Relaxed structures: TiTe4

Films of TiTe4 with (110) faces were cut to different thicknesses. Each has the bulk's composition, and bare surfaces. The in-plane lattice was held at the bulk's, and all atoms relaxed.

The (110) surface of TiTe4 (P4/mcc), 9.1 Å film, relaxed in r2SCAN:
20
Lattice="7.1088 0 0 0 9.2296 0 0 0 21.8535" pbc="T T F"
Te 0 4.045 6.642
Te 3.554 5.184 6.642
Te 3.554 2.692 7.708
Te 0 6.537 7.708
Ti 1.777 4.615 8.886
Ti 5.332 4.615 8.886
Te 0 2.488 9.511
Te 3.554 6.741 9.511
Te 3.554 0.92 10.786
Te 0 8.31 10.786
Te 3.554 3.695 11.067
Te 0 5.535 11.067
Te 0 2.126 12.343
Te 3.554 7.103 12.343
Ti 1.777 0 12.968
Ti 5.332 0 12.968
Te 3.554 1.923 14.146
Te 0 7.307 14.146
Te 0 0.57 15.211
Te 3.554 8.66 15.211

The (110) surface of TiTe4 (P4/mcc), 9.1 Å film, relaxed in PBEsol:
20
Lattice="6.6764 0 0 0 9.108 0 0 0 21.8535" pbc="T T F"
Te 0 4.043 6.653
Te 3.338 5.065 6.653
Te 3.338 2.563 7.767
Te 0 6.545 7.767
Ti 1.669 4.554 8.906
Ti 5.007 4.554 8.906
Te 0 2.403 9.525
Te 3.338 6.705 9.525
Te 3.338 0.886 10.763
Te 0 8.222 10.763
Te 3.338 3.668 11.091
Te 0 5.44 11.091
Te 0 2.151 12.329
Te 3.338 6.957 12.329
Ti 1.669 0 12.948
Ti 5.007 0 12.948
Te 3.338 1.991 14.086
Te 0 7.117 14.086
Te 0 0.511 15.2
Te 3.338 8.597 15.2

The (110) surface of TiTe4 (P4/mcc), 13.7 Å film, relaxed in r2SCAN:
30
Lattice="7.1088 0 0 0 9.2296 0 0 0 26.4073" pbc="T T F"
Te 0 4.047 6.557
Te 3.554 5.183 6.557
Te 3.554 2.681 7.542
Te 0 6.549 7.542
Ti 1.777 4.615 8.773
Ti 5.332 4.615 8.773
Te 0 2.462 9.466
Te 3.554 6.768 9.466
Te 3.554 3.791 10.907
Te 0 5.439 10.907
Te 3.554 0.926 11.069
Te 0 8.303 11.069
Te 0 2.09 12.334
Te 3.554 7.139 12.334
Ti 1.777 0 13.204
Ti 5.332 0 13.204
Te 3.554 2.09 14.073
Te 0 7.139 14.073
Te 0 0.926 15.339
Te 3.554 8.303 15.339
Te 0 3.791 15.5
Te 3.554 5.439 15.5
Te 3.554 2.462 16.941
Te 0 6.768 16.941
Ti 1.777 4.615 17.634
Ti 5.332 4.615 17.634
Te 0 2.681 18.865
Te 3.554 6.549 18.865
Te 3.554 4.047 19.85
Te 0 5.183 19.85

The (110) surface of TiTe4 (P4/mcc), 13.7 Å film, relaxed in PBEsol:
30
Lattice="6.6764 0 0 0 9.108 0 0 0 26.4073" pbc="T T F"
Te 0 4.039 6.574
Te 3.338 5.069 6.574
Te 3.338 2.571 7.618
Te 0 6.537 7.618
Ti 1.669 4.554 8.804
Ti 5.007 4.554 8.804
Te 0 2.386 9.503
Te 3.338 6.722 9.503
Te 3.338 0.888 11.045
Te 3.338 3.749 10.965
Te 0 5.359 10.965
Te 0 8.22 11.045
Te 0 2.127 12.358
Te 3.338 6.981 12.358
Ti 1.669 0 13.204
Ti 5.007 0 13.204
Te 3.338 2.127 14.05
Te 0 6.981 14.05
Te 0 0.888 15.363
Te 0 3.749 15.443
Te 3.338 5.359 15.443
Te 3.338 8.22 15.363
Te 3.338 2.386 16.905
Te 0 6.722 16.905
Ti 1.669 4.554 17.604
Ti 5.007 4.554 17.604
Te 0 2.571 18.789
Te 3.338 6.537 18.789
Te 3.338 4.039 19.834
Te 0 5.069 19.834

The (110) surface of TiTe4 (P4/mcc), 18.2 Å film, relaxed in r2SCAN:
40
Lattice="7.1088 0 0 0 9.2296 0 0 0 30.9612" pbc="T T F"
Te 0 4.053 6.547
Te 3.554 5.177 6.547
Te 3.554 2.671 7.526
Te 0 6.558 7.526
Ti 1.777 4.615 8.756
Ti 5.332 4.615 8.756
Te 0 2.464 9.459
Te 3.554 6.765 9.459
Te 3.554 3.786 10.884
Te 0 5.443 10.884
Te 3.554 0.929 11.014
Te 0 8.301 11.014
Te 0 2.098 12.33
Te 3.554 7.131 12.33
Ti 1.777 0 13.145
Ti 5.332 0 13.145
Te 3.554 2.11 14.032
Te 0 7.119 14.032
Te 0 0.845 15.283
Te 3.554 8.385 15.283
Te 0 3.77 15.678
Te 3.554 5.459 15.678
Te 3.554 2.505 16.929
Te 0 6.725 16.929
Ti 1.777 4.615 17.816
Ti 5.332 4.615 17.816
Te 0 2.516 18.631
Te 3.554 6.713 18.631
Te 3.554 3.686 19.948
Te 0 5.543 19.948
Te 3.554 0.829 20.078
Te 0 8.401 20.078
Te 0 2.151 21.502
Te 3.554 7.079 21.502
Ti 1.777 0 22.206
Ti 5.332 0 22.206
Te 3.554 1.943 23.435
Te 0 7.286 23.435
Te 0 0.562 24.415
Te 3.554 8.668 24.415

The (110) surface of TiTe4 (P4/mcc), 18.2 Å film, relaxed in PBEsol:
40
Lattice="6.6764 0 0 0 9.108 0 0 0 30.9612" pbc="T T F"
Te 0 4.051 6.584
Te 3.338 5.057 6.584
Te 3.338 2.558 7.633
Te 0 6.55 7.633
Ti 1.669 4.554 8.81
Ti 5.007 4.554 8.81
Te 0 2.39 9.523
Te 3.338 6.718 9.523
Te 3.338 0.889 11.019
Te 3.338 3.745 10.967
Te 0 5.363 10.967
Te 0 8.219 11.019
Te 0 2.14 12.38
Te 3.338 6.968 12.38
Ti 1.669 0 13.174
Ti 5.007 0 13.174
Te 3.338 2.146 14.035
Te 0 6.962 14.035
Te 0 0.824 15.337
Te 3.338 8.284 15.337
Te 0 3.73 15.624
Te 3.338 5.378 15.624
Te 3.338 2.408 16.926
Te 0 6.7 16.926
Ti 1.669 4.554 17.788
Ti 5.007 4.554 17.788
Te 0 2.414 18.582
Te 3.338 6.694 18.582
Te 3.338 3.665 19.943
Te 0 5.443 19.943
Te 3.338 0.809 19.994
Te 0 8.299 19.994
Te 0 2.164 21.439
Te 3.338 6.944 21.439
Ti 1.669 0 22.151
Ti 5.007 0 22.151
Te 3.338 1.996 23.328
Te 0 7.112 23.328
Te 0 0.503 24.377
Te 3.338 8.605 24.377
